Relaxed structures from a DFT study of the aqueous equilibrium [La(H2O)9]³⁺ + C2O4²⁻ ⇌ [La(C2O4)(H2O)6]⁺ + 3 H2O; ligand, in any protonation state: oxalate

They can include metastable forms and fragments. Learned potentials proposed many of the starting structures.

A dissolved species (2 C, 12 H, 1 La and 10 O atoms, charge +1, singlet), relaxed in B3LYP-D4 in a continuum of water:
25
pbc="F F F"
La -0.095 -0.136 0.09
O -0.685 2.089 -0.903
C -0.575 2.336 -2.148
O -0.824 3.419 -2.699
C -0.074 1.131 -3.032
O 0.152 0.049 -2.398
O 0.064 1.303 -4.253
O -1.586 -2.208 -0.594
O 0.1 1.633 2.061
O -2.586 0.191 0.915
O 0.426 -1.433 2.344
O 1.504 -2.158 -0.549
O 2.358 0.843 0.004
H -2.415 -2.382 -0.121
H -1.14 -3.067 -0.658
H 0.06 2.551 1.749
H 0.903 1.585 2.604
H -2.971 -0.512 1.462
H -2.774 1.015 1.39
H 0.359 -2.401 2.349
H -0.022 -1.142 3.154
H 1.848 -2.112 -1.455
H 2.289 -2.26 0.013
H 2.596 1.46 0.714
H 3.089 0.207 -0.04

A dissolved species (2 C, 14 H, 1 La and 11 O atoms, charge +1, singlet), relaxed in B3LYP-D4 in a continuum of water:
28
pbc="F F F"
La 0.086 0.289 0.547
O -0.175 -2.058 -2.665
C -1.443 -1.956 -2.723
O -2.209 -2.656 -3.412
C -2.052 -0.835 -1.845
O -1.81 -0.908 -0.597
O -2.677 0.095 -2.399
O 1.025 0.308 -1.928
O -1.473 2.045 -0.697
O 1.46 2.55 0.408
O 0.97 -2.126 -0.127
O -0.61 1.779 2.597
O -0.858 -1.286 2.425
O 2.433 -0.028 1.695
H 1.99 0.254 -2
H -0.465 -1.211 3.309
H 2.635 -0.895 2.08
H 0.616 -2.84 0.426
H -0.823 1.355 3.443
H 2.363 2.475 0.058
H -1.022 2.726 -1.22
H -0.869 -2.237 2.23
H 0.555 -2.249 -1.014
H 0.679 -0.535 -2.317
H 2.694 0.621 2.367
H -2.018 1.536 -1.34
H -0.044 2.535 2.819
H 1.044 3.251 -0.119

A dissolved species (2 C, 14 H, 1 La and 11 O atoms, charge +1, singlet), relaxed in B3LYP-D4 in a continuum of water:
28
pbc="F F F"
La 0.087 0.234 0.624
O -2.508 -2.353 -3.419
C -1.673 -1.774 -2.699
O -0.429 -2.034 -2.626
C -2.157 -0.609 -1.798
O -1.904 -0.722 -0.554
O -2.7 0.382 -2.33
O 1.027 0.165 -1.849
O -1.256 2.177 -0.65
O 1.483 2.465 0.729
O 0.661 -2.292 -0.06
O -1.278 1.532 2.449
O 0.001 -1.24 2.785
O 2.674 -0.262 0.941
H 1.978 -0.014 -1.893
H 0.018 -0.811 3.656
H 2.859 -1.214 0.962
H 0.187 -2.946 0.477
H -1.488 2.464 2.28
H 2.356 2.454 0.306
H -0.708 2.761 -1.196
H 0.627 -1.979 2.849
H 0.253 -2.348 -0.957
H 0.587 -0.632 -2.243
H 3.108 0.101 1.729
H -1.872 1.735 -1.278
H -0.979 1.496 3.371
H 1.047 3.265 0.395

A dissolved species (2 C, 14 H, 1 La and 11 O atoms, charge +1, singlet), relaxed in B3LYP-D4 in a continuum of water:
28
pbc="F F F"
La 0.105 0.23 0.552
O -2.354 -2.442 -3.5
C -1.548 -1.81 -2.79
O -0.288 -1.984 -2.74
C -2.094 -0.689 -1.872
O -1.849 -0.819 -0.628
O -2.674 0.289 -2.388
O 1.029 0.29 -1.923
O -1.291 2.151 -0.708
O 1.52 2.468 0.463
O 0.856 -2.204 -0.203
O -0.736 1.772 2.497
O -0.556 -1.326 2.561
O 2.564 -0.155 1.43
H 1.991 0.196 -2.002
H -0.149 -1.145 3.423
H 2.796 -1.045 1.739
H 0.476 -2.925 0.321
H -0.203 2.558 2.699
H 2.44 2.374 0.168
H -1.84 2.677 -0.106
H -0.452 -2.281 2.425
H 0.439 -2.278 -1.094
H 0.644 -0.523 -2.34
H 2.919 0.452 2.098
H -1.925 1.681 -1.295
H -0.946 1.373 3.356
H 1.125 3.116 -0.142

A dissolved species (2 C, 8 H, 1 La and 8 O atoms, charge +1, singlet), relaxed in B3LYP-D4 in a continuum of water:
19
pbc="F F F"
La -0.317 -0.137 -0.032
O 0.82 3.945 -1.649
C 0.732 2.842 -1.096
O -0.287 2.071 -1.12
C 1.961 2.296 -0.276
O 1.79 1.147 0.254
O 2.984 2.989 -0.199
O 0.416 -0.805 2.368
O -2.526 0.343 1.258
O 1.289 -1.962 -0.976
O -1.882 -1.545 -1.61
H 0.154 -1.671 2.719
H 1.358 -0.712 2.584
H -2.553 0.216 2.22
H -3.359 -0.026 0.923
H 2.214 -1.952 -0.683
H 1.016 -2.894 -0.941
H -2.254 -2.366 -1.249
H -1.556 -1.78 -2.494

A dissolved species (2 C, 14 H, 1 La and 11 O atoms, charge +1, singlet), relaxed in B3LYP-D4 in a continuum of water:
28
pbc="F F F"
La 0.17 0.045 -0.098
O -0.806 1.206 1.923
C -1.733 0.702 2.634
O -2.261 1.234 3.625
C -2.229 -0.725 2.186
O -1.652 -1.204 1.159
O -3.127 -1.278 2.843
O -2.207 0.911 -0.952
O 0.403 2.555 -0.964
O 2.619 -0.493 -1.059
O 0.157 0.035 -2.798
O 2.128 1.326 1.223
O -0.104 -2.425 -1.068
O 1.224 -1.564 1.757
H -2.931 0.392 -0.567
H -2.345 0.868 -1.911
H -0.109 2.798 -1.752
H 1.305 2.863 -1.141
H 3.302 -0.72 -0.409
H 2.66 -1.195 -1.727
H -0.599 -0.414 -3.209
H 0.171 0.918 -3.2
H 1.735 1.868 1.927
H 2.663 1.944 0.701
H -0.291 -2.504 -2.017
H -0.847 -2.866 -0.625
H 2.077 -1.978 1.554
H 0.627 -2.3 1.965

A dissolved species (2 C, 12 H, 1 La and 10 O atoms, charge +1, singlet), relaxed in B3LYP-D4 in a continuum of water:
25
pbc="F F F"
La 0.005 0.011 0.101
O 2.212 -2.197 -3.242
C 1.652 -1.8 -2.209
O 1.05 -0.686 -2.066
C 1.664 -2.727 -0.935
O 1.092 -2.242 0.096
O 2.21 -3.838 -1.009
O 0.564 -0.529 2.656
O 2.274 1.207 0.671
O 0.223 2.307 -1.25
O -1.306 1.937 1.42
O -2.084 -1.208 1.15
O -2.015 0.013 -1.609
H 0.447 -1.463 2.895
H 0.042 -0.036 3.308
H 2.607 1.072 1.573
H 2.335 2.162 0.514
H 0.896 2.271 -1.949
H -0.595 2.562 -1.705
H -2.214 1.744 1.703
H -1.353 2.805 0.989
H -2.948 -1.058 0.735
H -2.236 -1.122 2.104
H -1.763 0.212 -2.524
H -2.762 0.603 -1.417

A dissolved species (2 C, 10 H, 1 La and 9 O atoms, charge +1, singlet), relaxed in B3LYP-D4 in a continuum of water:
22
pbc="F F F"
La -0.12 0.088 -0.03
O 0.338 -1.992 -1.341
C 1.46 -2.597 -1.292
O 1.762 -3.622 -1.919
C 2.531 -1.949 -0.335
O 2.145 -0.902 0.284
O 3.648 -2.477 -0.241
O -1.748 0.133 -2.09
O 0.346 0.291 2.544
O -2.217 -0.966 1.125
O -1.378 2.388 0.365
O 1.453 1.937 -0.996
H -0.005 1.057 3.025
H -1.927 -0.717 -2.525
H -0.887 3.113 0.782
H 2.401 1.858 -0.802
H -3.074 -0.937 0.67
H -2.23 2.358 0.828
H -2.406 -0.737 2.049
H 1.276 0.219 2.814
H 1.24 2.877 -0.882
H -2.608 0.578 -2.029

A dissolved species (2 C, 14 H, 1 La and 11 O atoms, charge +1, singlet), relaxed in B3LYP-D4 in a continuum of water:
28
pbc="F F F"
La 0.215 -0.104 -0.087
O -1.408 -1.742 0.958
C -2.565 -1.406 1.368
O -3.414 -2.167 1.859
C -2.914 0.123 1.221
O -2 0.846 0.712
O -4.029 0.52 1.602
O 2.676 0.906 0.372
O 0.182 2.561 -0.219
O 0.421 0.457 2.507
O 1.758 -1.959 1.067
O 0.288 -2.348 -1.529
O 1.533 0.405 -2.358
O -1.515 0.135 -2.118
H -0.417 0.813 2.843
H -1.171 0.2 -3.022
H 2.671 1.841 0.633
H 0.495 2.962 -1.045
H -0.381 -2.972 -1.204
H 1.088 0.96 -3.017
H 2.497 -2.286 0.529
H -0.732 2.873 -0.115
H 2.366 0.861 -2.16
H 2.16 -1.682 1.906
H 0.094 -2.24 -2.473
H 3.165 0.451 1.075
H 1.086 1.128 2.726
H -2.15 0.864 -2.033

A dissolved species (2 C, 12 H, 1 La and 10 O atoms, charge +1, singlet), relaxed in B3LYP-D4 in a continuum of water:
25
pbc="F F F"
La -0.008 -0.213 -0.045
O 0.591 1.05 2.043
C -0.256 1.752 2.685
O -0.025 2.421 3.704
C -1.72 1.742 2.099
O -1.88 1.045 1.044
O -2.6 2.393 2.682
O -1.553 -2.336 0.002
O 0.957 -1.335 -2.259
O 2.608 0.231 -0.182
O -1.915 0.065 -1.879
O 1.006 -2.045 1.574
O 0.37 2.158 -1.163
H 3.16 -0.557 -0.314
H -2.643 0.637 -1.587
H -1.218 -3.179 0.346
H 1.208 2.306 -1.628
H 1.628 -0.845 -2.761
H 1.78 -1.755 2.083
H 0.308 -1.624 -2.92
H -0.32 2.458 -1.775
H 1.272 -2.886 1.168
H -2.067 -2.561 -0.789
H 2.964 0.657 0.614
H -1.648 0.417 -2.743

A dissolved species (2 C, 16 H, 1 La and 12 O atoms, charge +1, singlet), relaxed in B3LYP-D4 in a continuum of water:
31
pbc="F F F"
La 0.28 0.127 0.425
O -2.976 -1.988 -3.507
C -2.018 -1.555 -2.838
O -0.81 -1.952 -2.906
C -2.278 -0.416 -1.821
O -1.951 -0.66 -0.616
O -2.722 0.676 -2.237
O 0.822 0.133 -2.182
O -0.997 2.234 -0.622
O 1.97 2.134 -0.125
O 0.558 -2.357 -0.497
O -1.928 0.45 1.971
O 0.824 1.649 2.525
O 0.276 -1.531 2.495
O 2.795 -0.605 0.736
H 1.757 -0.012 -2.391
H 0.76 1.241 3.402
H -0.328 -1.247 3.2
H 2.94 -1.538 0.958
H 0.118 -3.012 0.066
H -2.113 1.36 2.249
H 2.738 1.875 -0.659
H -1.439 2.791 0.037
H 1.126 -1.69 2.934
H 0.036 -2.337 -1.334
H 0.336 -0.636 -2.572
H 3.318 -0.104 1.382
H -1.724 1.857 -1.17
H -2.573 0.262 1.266
H 1.702 2.061 2.494
H 1.5 2.791 -0.663

A dissolved species (2 C, 14 H, 1 La and 11 O atoms, charge +1, singlet), relaxed in B3LYP-D4 in a continuum of water:
28
pbc="F F F"
La 0.046 -0.055 -0.64
O -2.123 -0.361 4.395
C -1.449 -0.09 3.382
O -0.903 1.029 3.115
C -1.221 -1.2 2.325
O -1.547 -0.907 1.13
O -0.683 -2.272 2.677
O 0.874 -2.395 0.291
O 2.663 -0.019 -1.091
O 1.346 0.648 1.563
O -1.254 1.956 0.495
O 0.546 -1.26 -2.923
O -2.24 -0.459 -1.868
O 0.522 2.144 -1.992
H 1.822 -2.472 0.482
H 0.415 -2.553 1.147
H 3.194 -0.003 -0.28
H 3.023 -0.752 -1.615
H 1.862 1.463 1.466
H 0.625 0.864 2.207
H -0.831 2.826 0.428
H -1.216 1.717 1.453
H 1.299 -0.943 -3.447
H -0.188 -1.342 -3.552
H -2.385 -0.067 -2.744
H -3.044 -0.263 -1.361
H 1.08 2.072 -2.783
H -0.233 2.694 -2.259

A dissolved species (2 C, 16 H, 1 La and 12 O atoms, charge +1, singlet), relaxed in B3LYP-D4 in a continuum of water:
31
pbc="F F F"
La 0.275 0.139 0.442
O -2.902 -1.932 -3.604
C -1.963 -1.504 -2.905
O -0.749 -1.886 -2.955
C -2.257 -0.393 -1.866
O -1.957 -0.666 -0.661
O -2.699 0.707 -2.265
O 0.848 0.189 -2.151
O -1.016 2.242 -0.585
O 1.952 2.169 -0.03
O 0.563 -2.331 -0.516
O -1.976 0.285 1.905
O 0.752 1.614 2.584
O 0.325 -1.554 2.489
O 2.794 -0.581 0.746
H 0.371 -0.573 -2.566
H 1.588 2.104 2.546
H -0.318 -1.338 3.183
H 2.954 -1.527 0.892
H 0.11 -2.993 0.028
H -2.228 1.17 2.212
H 2.748 1.932 -0.531
H -1.478 2.78 0.076
H 1.174 -1.656 2.947
H 0.058 -2.299 -1.364
H 1.786 0.057 -2.353
H 3.291 -0.127 1.445
H -1.728 1.867 -1.157
H -2.557 0.098 1.143
H 0.744 1.179 3.451
H 1.495 2.827 -0.579

A dissolved species (2 C, 10 H, 1 La and 9 O atoms, charge +1, singlet), relaxed in B3LYP-D4 in a continuum of water:
22
pbc="F F F"
La -0.108 -0.041 -0.053
O 0.229 -0.287 2.406
C 1.35 -0.053 2.97
O 1.589 -0.151 4.182
C 2.507 0.4 2.001
O 2.185 0.471 0.769
O 3.623 0.653 2.478
O 0.633 -2.442 -0.754
O -1.653 -0.714 -2.12
O -2.504 -0.369 0.988
O -1.095 2.375 -0.278
O 1.231 0.752 -2.175
H -2.034 2.499 -0.066
H 1.447 -2.782 -0.349
H 2.199 0.78 -2.109
H -3.297 -0.096 0.501
H -2.202 -0.003 -2.485
H -0.946 2.873 -1.098
H 1.042 0.323 -3.025
H 0.72 -2.631 -1.702
H -2.656 -0.097 1.907
H -2.261 -1.459 -1.988

A dissolved species (2 C, 8 H, 1 La and 8 O atoms, charge +1, singlet), relaxed in B3LYP-D4 in a continuum of water:
19
pbc="F F F"
La -0.114 -0.167 -0.253
O 0.137 0.012 2.204
C 1.261 0.252 2.761
O 1.463 0.35 3.979
C 2.472 0.43 1.769
O 2.175 0.319 0.532
O 3.597 0.66 2.23
O -0.143 -2.526 -1.302
O -2.432 -1.013 0.645
O -1.348 2.064 -0.724
O 1.076 0.494 -2.486
H -2.151 2.257 -0.213
H 0.149 -2.643 -2.221
H 1.743 1.199 -2.451
H -3.226 -0.884 0.101
H -1.557 2.307 -1.64
H 0.528 0.699 -3.261
H -0.944 -3.068 -1.212
H -2.686 -0.743 1.542

A dissolved species (2 C, 10 H, 1 La and 9 O atoms, charge +1, singlet), relaxed in B3LYP-D4 in a continuum of water:
22
pbc="F F F"
La -0.083 0.09 -0.051
O 0.111 -2.322 0.576
C 0.119 -3.256 -0.293
O 0.197 -4.47 -0.054
C 0.02 -2.781 -1.792
O -0.079 -1.519 -1.957
O 0.044 -3.632 -2.692
O -2.481 0.228 0.973
O 2.4 0.813 -0.329
O -0.331 2.571 0.927
O -0.679 1.578 -2.126
O 0.882 0.057 2.395
H -2.959 -0.603 1.127
H -2.602 0.749 1.783
H 2.844 1.215 0.435
H 2.639 1.367 -1.089
H -0.993 3.138 0.501
H 0.479 3.104 0.951
H -0.377 2.5 -2.157
H -0.512 1.22 -3.012
H 0.796 -0.783 2.874
H 0.562 0.738 3.008

A dissolved species (2 C, 14 H, 1 La and 11 O atoms, charge +1, singlet), relaxed in B3LYP-D4 in a continuum of water:
28
pbc="F F F"
La 0.084 0.047 0.222
O -0.42 -0.871 -2.089
C -1.58 -0.83 -2.607
O -1.9 -1.296 -3.714
C -2.684 -0.118 -1.739
O -2.298 0.299 -0.601
O -3.831 -0.011 -2.204
O 2.375 -0.924 -0.769
O 0.468 1.894 -1.657
O -0.361 -2.593 0.241
O 2.1 1.597 1.053
O 1.324 -1.008 2.347
O -1.602 -0.472 2.243
O -0.79 2.423 1.104
H -0.269 -2.955 -0.655
H 2.984 1.198 1.028
H 3.047 -0.247 -0.946
H 1.148 2.573 -1.522
H -2.5 -0.184 2.015
H 2.268 -1.192 2.227
H -0.703 2.553 2.061
H -1.396 -0.019 3.075
H 0.67 1.496 -2.518
H 0.215 -3.138 0.799
H -1.738 2.532 0.924
H 2.242 -1.374 -1.618
H 2.197 2.453 0.607
H 0.95 -1.833 2.694

A dissolved species (2 C, 12 H, 1 La and 10 O atoms, charge +1, singlet), relaxed in B3LYP-D4 in a continuum of water:
25
pbc="F F F"
La 0.152 -0.051 0.011
O -2.264 -0.249 0.67
C -3.214 0.126 -0.092
O -4.424 0.081 0.177
C -2.769 0.693 -1.494
O -1.512 0.7 -1.705
O -3.641 1.088 -2.283
O 2.662 -0.773 0.58
O 0.151 -0.82 2.568
O -0.008 -2.685 0.032
O 1.738 1.819 -0.975
O -0.307 2.229 1.248
O 1.008 -0.984 -2.327
H 3.323 -0.068 0.661
H 2.812 -1.352 1.344
H 0.688 -0.286 3.175
H -0.739 -0.821 2.956
H 0.089 -3.12 0.894
H 0.586 -3.164 -0.567
H 1.336 2.694 -1.099
H 2.121 1.592 -1.837
H 0.45 2.724 1.6
H -0.944 2.18 1.979
H 1.967 -1.096 -2.419
H 0.739 -0.456 -3.096

A dissolved species with 12 outer waters (2 C, 38 H, 1 La and 23 O atoms, charge +1, singlet), relaxed in B3LYP-D4 in a continuum of water:
64
pbc="F F F"
La -0.244 -1.472 0.265
O -2.01 -2.644 1.701
C -2.945 -2.029 2.316
O -3.859 -2.553 2.965
C -2.885 -0.467 2.208
O -1.901 0.001 1.556
O -3.779 0.209 2.752
O 3.42 0.821 0.69
O -0.118 0.951 -0.64
O 1.211 -0.093 2.005
O 1.877 -2.912 0.926
O -0.482 -3.906 -0.772
O 1.189 -1.49 -2.01
O -2.143 -1.327 -1.522
H 0.726 0.71 2.306
H -1.853 -1.826 -2.312
H 3.155 1.697 0.305
H 0.103 1.032 -1.596
H -1.172 -4.462 -0.34
H 1.122 -0.638 -2.503
H 2.625 -2.518 0.423
H -0.886 1.543 -0.493
H 2.125 -1.551 -1.707
H 2.075 -2.76 1.877
H -0.719 -3.833 -1.719
H 4.176 1.009 1.267
H 2.034 0.242 1.567
H -2.435 -0.439 -1.847
O -0.432 2.046 2.534
H -0.7 2.278 3.436
H -1.132 1.436 2.189
O 0.777 0.931 -3.215
H 0.232 1.043 -4.007
H 1.491 1.622 -3.253
O 2.003 -2.162 3.595
H 2.856 -1.986 4.02
H 1.73 -1.304 3.191
O -0.735 -2.926 -3.353
H -0.64 -3.221 -4.271
H 0.112 -2.494 -3.104
O -2.158 2.895 -0.421
H -1.407 3.461 -0.144
H -2.75 2.836 0.37
O 2.686 2.816 -3.057
H 2.689 2.989 -2.083
H 3.574 2.483 -3.258
O 0.199 3.953 0.692
H 0.212 4.838 1.088
H -0.006 3.33 1.436
O 3.606 -1.509 -0.72
H 4.501 -1.701 -1.035
H 3.645 -0.624 -0.279
O 2.623 3.222 -0.336
H 3.246 3.918 -0.08
H 1.746 3.506 0.034
O -3.852 2.756 1.74
H -3.802 1.857 2.156
H -3.558 3.368 2.431
O -3.025 1.125 -2.366
H -2.687 1.816 -1.753
H -2.682 1.372 -3.238
O -2.398 -5.148 0.766
H -2.324 -4.294 1.262
H -2.046 -5.824 1.364

A dissolved species with 12 outer waters (2 C, 38 H, 1 La and 23 O atoms, charge +1, singlet), relaxed in B3LYP-D4 in a continuum of water:
64
pbc="F F F"
La 0.11 -0.338 0.328
O -1.764 -1.855 1.396
C -2.76 -1.352 2.025
O -3.718 -1.981 2.487
C -2.701 0.197 2.205
O -1.921 0.806 1.409
O -3.372 0.732 3.105
O 2.707 0.404 0.747
O 0.392 2.292 0.171
O 0.487 0.129 2.928
O 1.481 -2.408 1.551
O 0.46 -2.728 -0.931
O 1.037 0.119 -2.174
O -1.888 -0.287 -1.345
H -0.018 0.86 3.361
H -2.001 -0.966 -2.051
H 2.69 1.222 1.298
H 0.91 2.69 -0.577
H -0.375 -3.24 -0.827
H 0.557 0.847 -2.64
H 1.475 -2.899 0.706
H -0.454 2.791 0.212
H 1.975 0.42 -2.137
H 0.879 -2.926 2.143
H 0.606 -2.67 -1.9
H 3.246 -0.248 1.259
H 1.414 0.269 3.173
H -2.194 0.574 -1.704
O -0.197 2.219 -3.43
H -1.102 2.315 -3.042
H -0.314 2.189 -4.391
O -1.044 2.092 4.156
H -1.938 1.822 3.86
H -0.891 2.948 3.727
O 3.925 -1.517 2.267
H 3.091 -2.017 2.085
H 4.633 -2.038 1.857
O -2.191 3.228 0.377
H -2.567 3.947 0.906
H -2.249 2.4 0.923
O -0.442 -3.687 2.982
H -0.567 -4.613 2.725
H -1.064 -3.175 2.417
O -2.582 2.282 -2.133
H -2.56 2.744 -1.258
H -3.43 2.509 -2.543
O 0.61 -2.127 -3.613
H 1.299 -2.369 -4.249
H 0.86 -1.244 -3.24
O 1.816 3.366 -1.884
H 2.533 2.698 -1.924
H 1.169 3.077 -2.564
O 3.531 1.16 -1.698
H 3.409 0.864 -0.759
H 4.404 0.852 -1.982
O -2.142 -2.414 -3.072
H -2.164 -3.006 -2.292
H -1.212 -2.434 -3.38
O 2.255 2.746 2.133
H 2.803 3.499 1.868
H 1.492 2.75 1.507
O -2.066 -3.74 -0.555
H -2.261 -4.633 -0.233
H -2.102 -3.146 0.233
